Relaxed structures from a DFT study of interstitial H near the interface of amorphous Al2O3 on amorphous InGaZnO4

They can include metastable forms and reference structures, such as a clean host or a free molecule. Learned potentials proposed many of the starting structures, and made any amorphous part.

A periodic cell (Al52Ga20HIn20O158Zn20, charge -1), relaxed in r2SCAN:
271
Lattice="11 0 0 0 11 0 0 0 25.6374" pbc="T T T"
O 0.403 9.916 0.149
Ga 8.303 3.764 0.271
O 7.524 9.375 0.254
In 2.588 3.923 0.51
O 5.641 7.118 0.587
Zn 3.67 0.501 0.695
Zn 7.21 0.24 0.853
In 9.456 9.076 0.909
O 8.979 5.391 0.953
Ga 5.67 5.262 1.086
In 3.569 7.515 1.121
O 1.396 7.719 1.13
O 5.894 3.237 1.193
In 10.977 6.137 1.152
O 3.819 5.367 1.391
O 9.093 0.013 1.522
O 3.172 2.203 1.635
O 3.334 9.772 1.605
O 9.067 2.797 1.65
Zn 10.974 2.852 1.673
O 0.596 0.972 1.788
Zn 1.451 9.708 1.839
O 5.663 0.294 2.191
O 0.908 4.456 2.191
O 9.622 7.549 2.472
Ga 5.711 2.076 2.564
Zn 8.417 5.792 2.797
Ga 10.234 0.34 2.925
O 6.389 5.612 2.866
O 4.348 7.75 3.137
Ga 2.805 1.997 3.405
O 0.287 9.747 3.439
Zn 8.727 2.872 3.54
In 4.341 9.95 3.469
H 8.632 10.102 3.542
O 1.034 6.714 3.71
O 7.037 2.007 3.888
O 4.547 2.712 3.896
Ga 10.693 7.974 3.928
Zn 4.947 4.745 3.954
Ga 1.277 4.854 3.986
O 2.899 0.35 4.175
O 9.209 4.612 4.189
O 9.973 1.491 4.332
Zn 2.867 7.14 4.287
In 6.078 7.444 4.334
O 1.614 2.968 4.369
O 3.15 5.199 4.573
In 7.568 10.977 4.627
O 5.984 9.531 4.664
Zn 1.528 10.158 4.942
O 7.933 7.044 5.104
O 2.924 8.837 5.174
Ga 5.723 2.442 5.479
O 6.124 4.269 5.518
Zn 0.051 2.633 5.593
O 10.679 8.126 5.741
O 0.747 4.807 5.874
In 8.205 5.083 5.908
O 5.082 6.813 6.117
O 6.73 1.098 6.236
O 8.781 10.218 6.182
In 2.718 3.967 6.313
O 4.12 2.284 6.549
Zn 0.288 6.482 6.642
In 8.731 8.235 6.755
O 0.997 10.666 6.773
In 3.972 8.317 6.917
Zn 2.773 0.837 7.022
O 1.454 2.436 7.141
O 9.728 2.452 7.147
Zn 5.587 5.343 7.348
In 9.979 0.339 7.371
O 9.422 6.27 7.383
O 4.253 10.382 7.376
O 1.827 7.517 7.581
O 7.421 4.438 7.755
Ga 0.931 9.116 7.801
In 6.418 10.818 7.838
O 6.981 8.777 7.889
O 3.919 4.468 7.992
In 7.996 2.564 8.509
Ga 4.318 2.682 8.497
O 10.21 8.948 8.489
O 8.321 0.382 8.712
O 5.992 1.91 8.716
In 0.218 3.074 8.728
Zn 8.498 5.554 8.988
O 3.253 1.151 9.074
O 4.197 8.281 9.069
O 5.912 6.035 9.279
O 1.962 9.69 9.323
Ga 3.856 10.183 9.255
O 10.838 1.025 9.387
O 9.43 3.869 9.605
Zn 2.264 7.528 9.554
In 6.273 8.085 9.688
Zn 1.573 0.482 9.966
O 1.613 3.902 10.004
O 5.581 10.429 10.015
Ga 9.988 7.981 10.088
O 8.322 7.096 10.218
Ga 4.663 5.234 10.339
O 4.459 3.373 10.379
O 0.467 6.964 10.407
In 9.267 0.284 10.644
Zn 5.927 1.501 10.621
O 7.863 1.86 10.795
O 3.169 6.35 10.777
Ga 2.791 2.985 11.169
O 9.743 9.383 11.327
O 2.062 1.363 11.586
In 1.201 5.361 11.609
In 9.155 3.188 11.652
O 3.407 9.301 11.807
O 5.392 5.878 12.016
Zn 7.47 6.394 11.97
Ga 4.21 7.463 11.981
O 5.926 8.399 11.986
Zn 5.082 10.305 12.188
O 5.123 1.226 12.32
O 10.975 3.682 12.287
O 8.092 4.7 12.495
O 10.071 1.022 12.563
O 2.788 4.178 12.551
Ga 0.896 1.22 12.971
Ga 9.815 8.903 13.119
O 8.308 7.766 13.265
Ga 2.312 9.107 13.298
Zn 4.325 4.836 13.428
O 0.562 8.271 13.424
O 3.244 7.326 13.513
O 0.582 5.62 13.648
Ga 5.929 2.01 13.723
O 7.783 2.201 13.819
Ga 6.691 8.455 13.807
O 1.528 10.74 13.867
O 5.861 3.823 14.035
Al 0.074 3.997 14.09
Al 7.728 4.075 14.101
O 6.292 10.213 14.053
O 0.88 2.416 14.321
O 9.53 9.969 14.583
Al 0.661 6.988 14.66
In 9.303 1.087 14.774
O 9.432 3.823 14.848
O 7.451 5.584 15.076
O 3.115 9.231 15.087
O 5.728 7.608 15.232
O 4.125 5.687 15.34
Al 3.647 7.506 15.324
O 5.338 1.442 15.418
O 10.215 7.256 15.617
Al 1.946 10.438 15.615
Al 6.206 10.92 15.674
O 3.074 3.38 15.796
Al 5.816 5.699 15.848
O 1.982 6.772 15.758
O 0.688 4.249 16.012
Al 8.653 6.499 16.049
Al 1.401 2.497 16.061
Al 2.464 5.036 16.068
Al 9.835 9.002 16.07
O 7.852 0.294 16.229
O 2.251 0.986 16.297
O 8.187 8.259 16.338
Al 4.597 2.758 16.421
O 0.483 9.674 16.365
O 10.52 1.87 16.463
Al 9.802 3.565 16.666
O 5.735 4.108 16.796
O 5.538 9.743 16.79
Al 6.523 8.22 16.942
O 8.07 2.809 17.23
O 8.937 5.148 17.191
O 3.971 7.661 17.286
O 6.653 6.397 17.38
Al 7.283 4.329 17.626
O 2.747 10.163 17.701
Al 7.907 1.149 17.777
O 2.531 5.195 17.841
O 4.287 1.94 17.938
Al 4.203 9.306 17.854
O 1.541 2.583 18.037
Al 2.638 1.046 18.145
Al 1.007 9.587 18.078
Al 2.743 6.865 18.323
O 10.326 3.512 18.482
O 1.384 7.942 18.536
O 10.2 9.103 18.547
O 6.489 0.531 18.63
Al 1.172 4.299 18.65
Al 10.896 1.794 18.652
O 6.776 8.508 18.711
O 0.883 0.216 18.815
O 9.334 0.822 18.76
O 0.132 5.744 18.862
Al 9.473 5.046 19.211
Al 7.224 6.794 19.154
O 7.494 4.741 19.33
O 8.963 6.836 19.324
Al 10.714 7.436 19.261
Al 5.125 1.51 19.474
O 4.574 9.337 19.627
Al 9.503 10.309 19.663
Al 6.4 9.968 19.799
O 3.335 0.881 19.894
O 3.473 6.736 19.931
O 1.896 4.241 20.339
O 5.963 6.383 20.335
O 0.475 1.927 20.44
O 6.014 2.796 20.431
O 8.015 10.184 20.51
Al 1.02 0.207 20.711
Al 4.866 7.758 20.746
Al 6.169 4.614 20.781
O 2.084 9.742 20.806
O 5.581 0.351 20.864
O 9.81 4.69 20.929
O 0.136 7.464 20.982
Al 3.774 10.458 20.956
Al 2.975 5.471 21.05
O 10.481 10.387 21.08
O 6.234 8.774 21.436
Al 1.335 2.992 21.488
O 4.4 4.563 21.604
Al 6.616 1.656 21.822
Al 0.089 5.772 21.812
Al 1.686 8.174 21.755
O 3.633 8.257 21.992
O 1.857 6.282 22.146
Al 7.615 9.615 22.14
O 8.291 2.329 22.23
O 7.218 4.85 22.273
Al 8.896 4.181 22.376
O 1.077 0.477 22.513
O 2.74 2.472 22.497
O 0.484 3.984 22.64
O 3.906 10.925 22.751
Al 4.178 3.398 22.93
Al 10.658 10.258 22.873
O 6.998 0.097 22.992
O 9.089 9.07 22.976
O 5.65 2.444 23.107
O 9.803 5.936 23.06
O 0.818 8.865 23.24
Al 2.533 0.872 23.32
O 5.046 6.419 23.504
Al 4.159 7.881 23.62
Al 6.593 5.736 23.686
Al 9.287 7.449 23.739
Al 5.382 10.808 23.767
Al 8.743 1.721 23.862
O 10.046 0.535 24.13
O 9.344 3.549 24.163
O 7.587 7.144 24.162
O 5.368 9.091 24.222
Al 0.123 3.93 24.335
O 4.094 3.511 24.693
O 2.858 7.998 24.761
O 2.226 0.611 24.983
Al 5.753 2.631 25.021
Al 1.1 8.396 24.987
O 6.69 4.594 25.07
O 5.22 0.844 25.175
O 7.548 1.983 25.164
O 1.034 5.138 25.211
O 10.322 7.661 25.167
Al 6.539 8.169 25.187
O 0.563 2.575 25.364
Al 0.509 0.745 25.536

A periodic cell (Al52Ga20HIn20O158Zn20, charge -1), relaxed in r2SCAN:
271
Lattice="11 0 0 0 11 0 0 0 25.6374" pbc="T T T"
O 7.586 9.485 0.166
O 0.297 9.903 0.248
Ga 8.297 3.678 0.283
In 2.571 3.951 0.494
O 5.713 7.183 0.644
Zn 6.958 0.227 0.736
Zn 3.543 0.514 0.707
O 8.956 5.285 0.938
In 9.416 9.075 1.006
Ga 5.705 5.296 1.073
In 10.933 6.15 1.077
In 3.584 7.513 1.106
O 1.414 7.69 1.109
O 5.858 3.221 1.187
O 3.855 5.378 1.305
O 3.063 2.204 1.638
O 9.089 2.665 1.636
O 3.295 9.794 1.628
Zn 10.998 2.895 1.681
O 0.379 0.957 1.754
Zn 1.417 9.541 1.918
O 0.904 4.534 2.154
O 5.771 0.273 2.344
O 9.68 7.476 2.327
O 8.73 10.592 2.424
Ga 5.761 2.099 2.582
Zn 8.461 5.794 2.763
O 6.415 5.592 2.873
Ga 10.308 0.28 3.073
O 4.254 7.677 3.129
Ga 2.782 2.033 3.439
Zn 8.818 2.892 3.538
O 0.283 9.672 3.527
In 4.217 9.873 3.536
O 7.132 2.069 3.819
O 1.025 6.79 3.839
O 4.551 2.666 3.891
Zn 4.987 4.677 3.962
Ga 1.307 4.918 3.954
O 2.822 0.363 4.14
Ga 10.581 7.931 4.097
O 9.232 4.641 4.191
In 7.355 10.909 4.156
O 1.494 3.01 4.264
Zn 2.873 7.121 4.402
In 5.95 7.304 4.389
O 6.008 9.37 4.439
O 10.038 1.459 4.46
O 3.175 5.134 4.51
H 9.252 7.363 4.654
Zn 1.51 10.174 5.042
O 2.938 8.893 5.172
Ga 5.657 2.418 5.519
O 6.125 4.217 5.546
O 8.747 10.061 5.513
Zn 0.162 2.974 5.693
O 7.467 6.869 5.671
O 6.511 0.875 5.935
O 0.854 4.946 5.888
In 8.315 4.989 5.999
O 4.725 6.77 6.094
O 10.887 8.419 6.131
In 2.814 4.164 6.426
In 9.764 0.588 6.46
O 4.08 2.368 6.598
In 8.718 8.271 6.708
Zn 0.362 6.578 6.764
O 0.864 10.895 6.757
O 9.7 2.699 6.975
In 3.808 8.335 7.025
Zn 2.666 0.963 7.114
O 1.496 2.644 7.207
Zn 5.671 5.473 7.309
O 9.511 6.303 7.415
O 4.16 10.429 7.352
O 1.82 7.632 7.711
Ga 0.735 9.236 7.733
In 6.331 10.868 7.714
O 7.433 4.463 7.813
O 7.101 8.921 7.939
O 8.435 0.488 8.117
O 4.03 4.549 8.087
In 8.084 2.594 8.515
O 6.061 1.914 8.631
Ga 4.383 2.725 8.552
O 10.097 9.111 8.707
In 0.244 3.11 8.819
Zn 8.559 5.556 9.02
O 3.275 1.215 9.114
O 4.205 8.386 9.131
O 5.917 6.167 9.214
O 1.906 9.791 9.266
Ga 3.84 10.271 9.25
O 10.887 1.213 9.62
O 9.439 3.845 9.651
Zn 2.213 7.709 9.665
In 6.299 8.177 9.703
O 5.63 10.481 9.92
O 1.71 3.928 10.02
In 9.336 10.925 9.958
Zn 1.58 0.513 10.078
Ga 4.651 5.299 10.216
Ga 9.977 7.937 10.19
O 8.32 7.071 10.252
O 4.544 3.419 10.386
O 0.477 6.97 10.46
Zn 6.085 1.372 10.572
O 8.047 1.527 10.579
O 3.18 6.409 10.748
Ga 2.882 2.995 11.19
O 9.719 9.406 11.347
In 1.231 5.341 11.61
O 2.159 1.386 11.671
In 9.221 2.841 11.697
O 3.375 9.347 11.797
O 5.437 5.92 11.945
Ga 4.226 7.494 11.942
Zn 7.521 6.252 11.956
O 5.9 8.48 11.954
O 5.189 1.253 12.255
O 10.974 3.684 12.252
Zn 5.037 10.339 12.261
O 8.132 4.514 12.391
O 2.841 4.213 12.549
O 10.118 1.081 12.783
Ga 0.945 1.266 13.031
Ga 9.796 8.939 13.128
O 8.308 7.734 13.23
Ga 2.306 9.117 13.306
Zn 4.383 4.897 13.37
O 0.556 8.281 13.43
O 3.279 7.351 13.492
Ga 5.921 2.042 13.699
O 0.613 5.608 13.662
O 7.773 2.174 13.788
Ga 6.696 8.443 13.753
O 1.547 10.751 13.897
O 5.881 3.855 14.024
Al 0.078 3.985 14.035
Al 7.771 4.043 14.049
O 6.266 10.196 14.04
O 1.012 2.513 14.338
O 9.503 9.93 14.627
Al 0.668 6.988 14.656
In 9.312 1.064 14.785
O 9.462 3.792 14.835
O 7.493 5.565 15.033
O 3.135 9.231 15.096
O 5.752 7.598 15.207
O 4.14 5.691 15.328
Al 3.671 7.505 15.307
O 5.322 1.443 15.385
O 10.231 7.235 15.63
Al 1.965 10.438 15.629
Al 6.197 10.92 15.648
O 2.001 6.782 15.748
O 3.088 3.397 15.839
Al 5.843 5.662 15.796
Al 8.663 6.486 16.04
Al 1.429 2.517 16.083
O 0.687 4.261 16.117
Al 2.477 5.05 16.076
Al 9.85 8.972 16.096
O 7.832 0.303 16.22
O 2.265 0.989 16.311
Al 4.607 2.751 16.418
O 8.2 8.233 16.364
O 0.501 9.659 16.369
O 10.553 1.865 16.477
Al 9.848 3.574 16.656
O 5.757 4.088 16.772
O 5.55 9.743 16.781
Al 6.52 8.201 16.917
O 8.088 2.801 17.232
O 8.945 5.139 17.188
O 3.987 7.662 17.291
O 6.659 6.373 17.354
Al 7.295 4.317 17.61
O 2.757 10.161 17.712
Al 7.902 1.146 17.769
Al 4.217 9.307 17.845
O 4.306 1.929 17.936
O 2.549 5.21 17.853
Al 2.648 1.046 18.147
O 1.558 2.572 18.063
Al 1.016 9.579 18.077
Al 2.756 6.875 18.327
O 10.331 3.507 18.491
O 10.194 9.088 18.531
O 6.492 0.525 18.646
Al 10.895 1.783 18.622
Al 1.167 4.304 18.614
O 1.391 7.943 18.563
O 9.33 0.805 18.747
O 6.751 8.489 18.702
O 0.879 0.2 18.822
O 0.129 5.745 18.873
Al 7.213 6.776 19.133
Al 9.471 5.038 19.201
O 7.478 4.731 19.323
O 8.952 6.827 19.326
Al 10.707 7.431 19.265
Al 5.125 1.503 19.474
O 4.569 9.34 19.632
Al 9.492 10.294 19.644
Al 6.394 9.958 19.786
O 3.345 0.883 19.897
O 3.473 6.738 19.945
O 1.882 4.244 20.332
O 5.961 6.38 20.34
O 0.452 1.913 20.434
O 5.993 2.795 20.448
O 8.006 10.167 20.503
Al 0.988 0.201 20.708
Al 4.86 7.757 20.74
Al 6.165 4.615 20.777
O 2.075 9.754 20.835
O 5.579 0.342 20.881
O 9.787 4.687 20.926
Al 2.96 5.467 21.05
O 0.117 7.468 20.996
Al 3.767 10.46 20.955
O 10.46 10.363 21.071
Al 1.309 2.992 21.462
O 6.22 8.768 21.452
O 4.387 4.563 21.627
Al 6.599 1.651 21.813
Al 0.071 5.764 21.804
Al 1.677 8.172 21.764
O 3.629 8.255 22
O 1.84 6.278 22.148
Al 7.602 9.612 22.133
O 8.267 2.317 22.225
O 7.199 4.839 22.287
Al 8.884 4.176 22.376
O 1.013 0.478 22.521
O 2.703 2.451 22.488
O 0.454 3.966 22.628
O 3.88 10.932 22.766
Al 4.15 3.363 22.914
Al 10.627 10.239 22.863
O 7.004 0.1 23.011
O 9.075 9.062 22.966
O 5.614 2.384 23.126
O 9.781 5.915 23.062
Al 2.478 0.854 23.311
O 0.808 8.88 23.258
O 5.043 6.441 23.571
Al 4.161 7.909 23.628
Al 6.586 5.739 23.699
Al 9.287 7.443 23.73
Al 8.699 1.684 23.846
Al 5.362 10.836 23.758
O 10.005 0.507 24.175
O 9.322 3.501 24.165
O 7.592 7.146 24.182
O 5.377 9.121 24.236
Al 0.104 3.9 24.322
O 4.053 3.466 24.68
O 2.858 8.052 24.765
O 2.154 0.535 24.971
Al 5.711 2.648 25.028
Al 1.077 8.405 25
O 6.662 4.569 25.067
O 10.318 7.666 25.146
O 5.198 0.81 25.245
O 7.513 1.94 25.177
O 1.014 5.127 25.171
Al 6.571 8.212 25.185
O 0.571 2.562 25.363
Al 0.452 0.732 25.53

A periodic cell (Al52Ga20HIn20O158Zn20, charge -1), relaxed in r2SCAN:
271
Lattice="11 0 0 0 11 0 0 0 25.6374" pbc="T T T"
Ga 8.296 3.712 0.226
O 7.581 9.457 0.207
O 0.288 9.913 0.192
In 2.552 3.926 0.461
O 5.698 7.149 0.619
Zn 6.94 0.226 0.672
Zn 3.564 0.557 0.673
O 8.991 5.331 0.897
Ga 5.653 5.264 1.046
In 3.56 7.503 1.053
O 1.378 7.727 1.104
In 9.417 9.056 1.062
O 5.837 3.218 1.158
In 10.974 6.132 1.158
O 3.809 5.376 1.266
O 3.363 9.802 1.529
O 3.064 2.211 1.623
O 9.058 2.716 1.602
Zn 10.969 2.874 1.615
O 0.387 0.957 1.692
Zn 1.487 9.673 1.798
O 0.921 4.447 2.163
O 5.816 0.292 2.31
O 8.811 10.571 2.45
Ga 5.851 2.115 2.577
O 9.6 7.487 2.575
Zn 8.403 5.588 2.71
O 6.389 5.543 2.837
O 4.256 7.692 3.046
Ga 10.386 0.28 3.066
Ga 2.858 2.034 3.426
In 4.291 9.881 3.433
Zn 8.895 2.86 3.538
O 0.438 9.719 3.468
O 1.105 6.71 3.628
O 7.21 2.046 3.813
O 4.618 2.67 3.878
Ga 1.373 4.867 3.943
Ga 10.809 7.971 3.93
Zn 5.024 4.66 4.029
O 2.906 0.343 4.074
In 7.395 10.889 4.136
O 9.267 4.637 4.177
In 5.968 7.286 4.249
Zn 2.883 7.128 4.3
O 6.064 9.33 4.337
O 10.153 1.481 4.434
O 1.665 3.01 4.381
H 8.559 7.107 4.506
O 3.233 5.198 4.564
Zn 1.637 10.21 5.036
O 2.993 8.848 5.13
O 7.869 6.955 5.172
Ga 5.661 2.391 5.535
O 8.77 10.068 5.521
O 6.215 4.175 5.555
Zn 0.131 2.984 5.681
O 10.621 8.072 5.723
O 0.835 4.938 5.842
O 6.452 0.806 5.886
In 8.383 4.788 6.056
O 5.086 6.841 6.129
In 9.756 0.627 6.443
In 2.765 4.091 6.403
O 4.062 2.343 6.59
O 0.842 10.786 6.726
O 9.474 2.81 6.787
Zn 0.294 6.541 6.755
In 8.751 8.325 6.794
In 3.891 8.315 6.958
Zn 2.659 0.959 7.142
O 1.394 2.592 7.223
Zn 5.659 5.433 7.402
O 9.42 6.281 7.409
O 4.108 10.425 7.353
O 1.74 7.706 7.618
In 6.313 10.86 7.698
O 7.373 4.486 7.88
O 7.033 8.873 7.879
Ga 0.828 9.331 7.908
O 3.994 4.538 8.041
O 8.434 0.484 8.114
In 8.059 2.59 8.515
O 6.038 1.894 8.611
Ga 4.375 2.744 8.555
O 10.107 9.033 8.61
In 0.284 3.131 8.918
O 3.262 1.234 9.138
Zn 8.53 5.557 9.056
O 4.167 8.356 9.082
O 5.916 6.169 9.302
Ga 3.827 10.255 9.251
O 1.915 9.805 9.386
O 10.885 1.186 9.595
O 9.433 3.825 9.635
Zn 2.269 7.608 9.587
In 6.289 8.196 9.717
O 5.612 10.456 9.902
In 9.301 10.933 9.979
Zn 1.583 0.555 10.148
O 1.791 3.928 10.053
Ga 10.016 7.91 10.171
O 8.344 7.086 10.27
O 4.594 3.421 10.399
Ga 4.722 5.296 10.364
O 0.526 6.94 10.413
Zn 6.054 1.355 10.562
O 8.014 1.533 10.589
O 3.221 6.413 10.793
Ga 2.946 2.985 11.228
O 9.822 9.396 11.319
In 1.304 5.364 11.626
O 2.179 1.405 11.737
In 9.183 2.848 11.695
O 3.385 9.361 11.85
O 5.461 5.942 12.047
Zn 7.55 6.279 11.98
Ga 4.234 7.523 11.996
O 5.899 8.503 11.987
O 10.956 3.728 12.166
O 5.19 1.266 12.271
Zn 5.029 10.355 12.323
O 8.14 4.53 12.417
O 2.886 4.216 12.569
O 10.135 1.139 12.812
Ga 0.962 1.291 13.094
Ga 9.817 8.931 13.109
O 8.316 7.753 13.229
Ga 2.294 9.125 13.336
Zn 4.385 4.915 13.448
O 0.566 8.259 13.445
O 3.266 7.344 13.527
Ga 5.934 2.049 13.715
O 0.663 5.576 13.704
O 7.79 2.194 13.818
Ga 6.706 8.455 13.773
Al 0.014 3.985 13.917
O 1.521 10.758 13.938
O 5.891 3.855 14.052
Al 7.771 4.063 14.075
O 6.274 10.213 14.062
O 1.009 2.606 14.357
O 9.507 9.925 14.605
Al 0.676 6.973 14.681
In 9.309 1.052 14.803
O 9.489 3.858 14.847
O 7.486 5.582 15.05
O 3.126 9.239 15.114
O 5.752 7.616 15.225
Al 3.671 7.517 15.334
O 5.328 1.453 15.401
O 4.148 5.704 15.365
O 10.227 7.226 15.634
Al 1.959 10.44 15.67
Al 6.197 10.931 15.669
Al 5.848 5.681 15.834
O 2.001 6.782 15.784
O 3.082 3.407 15.857
Al 1.409 2.535 16.116
Al 2.498 5.061 16.121
Al 8.661 6.484 16.064
Al 9.843 8.97 16.075
O 7.84 0.283 16.236
O 2.251 1.007 16.315
O 10.542 1.873 16.446
Al 4.602 2.758 16.433
O 0.712 4.268 16.381
O 8.201 8.238 16.368
O 0.481 9.662 16.386
Al 9.854 3.576 16.678
O 5.752 4.097 16.796
O 5.543 9.758 16.795
Al 6.521 8.219 16.93
O 8.08 2.787 17.218
O 8.927 5.13 17.205
O 3.989 7.68 17.3
O 6.656 6.394 17.37
Al 7.294 4.294 17.628
O 2.735 10.164 17.702
Al 7.906 1.139 17.779
O 4.293 1.923 17.942
O 2.611 5.223 17.889
Al 4.206 9.325 17.851
O 1.541 2.541 18.109
Al 0.992 9.575 18.098
Al 2.634 1.045 18.161
Al 2.764 6.892 18.34
O 10.287 3.482 18.526
Al 1.136 4.323 18.495
O 6.489 0.527 18.65
O 1.387 7.942 18.569
O 10.188 9.079 18.554
Al 10.891 1.787 18.693
O 6.759 8.503 18.712
O 9.328 0.801 18.761
O 0.101 5.748 18.834
O 0.864 0.19 18.852
Al 7.208 6.785 19.139
Al 9.462 5.033 19.212
O 7.469 4.72 19.333
O 8.94 6.823 19.342
Al 10.697 7.422 19.264
Al 5.113 1.494 19.476
O 4.566 9.342 19.632
Al 9.485 10.286 19.655
Al 6.391 9.963 19.793
O 3.343 0.86 19.901
O 3.471 6.764 19.959
O 1.845 4.267 20.291
O 5.954 6.382 20.336
O 5.981 2.791 20.435
O 0.433 1.894 20.485
O 7.999 10.17 20.514
Al 0.973 0.181 20.736
Al 4.859 7.757 20.748
Al 6.149 4.613 20.762
O 2.057 9.735 20.832
O 5.58 0.338 20.885
O 9.781 4.697 20.94
Al 2.943 5.463 21.017
O 0.115 7.448 20.989
Al 3.751 10.432 20.961
O 10.442 10.349 21.089
Al 1.31 3.024 21.433
O 6.217 8.766 21.46
O 4.371 4.556 21.595
Al 6.591 1.65 21.794
Al 0.077 5.763 21.813
Al 1.668 8.155 21.758
O 3.632 8.291 21.997
O 1.855 6.284 22.145
Al 7.602 9.603 22.139
O 8.255 2.317 22.199
O 7.185 4.842 22.273
Al 8.858 4.167 22.359
O 1.016 0.421 22.547
O 2.695 2.445 22.455
O 0.486 3.997 22.622
O 3.875 10.931 22.76
Al 4.14 3.36 22.885
Al 10.61 10.212 22.874
O 7.009 0.098 23.014
O 9.063 9.051 22.989
O 5.61 2.392 23.102
O 9.807 5.923 23.094
Al 2.479 0.861 23.298
O 0.762 8.823 23.256
O 5.022 6.434 23.539
Al 4.15 7.908 23.619
Al 6.569 5.745 23.68
Al 5.359 10.821 23.738
Al 8.681 1.675 23.817
Al 9.28 7.437 23.766
O 9.31 3.51 24.13
O 9.988 0.513 24.153
O 7.575 7.142 24.173
O 5.37 9.113 24.241
Al 0.085 3.952 24.302
O 4.047 3.463 24.652
O 2.827 8.033 24.738
O 2.159 0.572 24.961
Al 5.71 2.647 24.998
O 6.663 4.567 25.043
Al 1.042 8.386 24.994
O 7.509 1.947 25.149
O 5.206 0.813 25.21
O 0.996 5.151 25.191
O 10.264 7.659 25.228
Al 6.565 8.201 25.192
O 0.553 2.582 25.31
Al 0.439 0.744 25.468
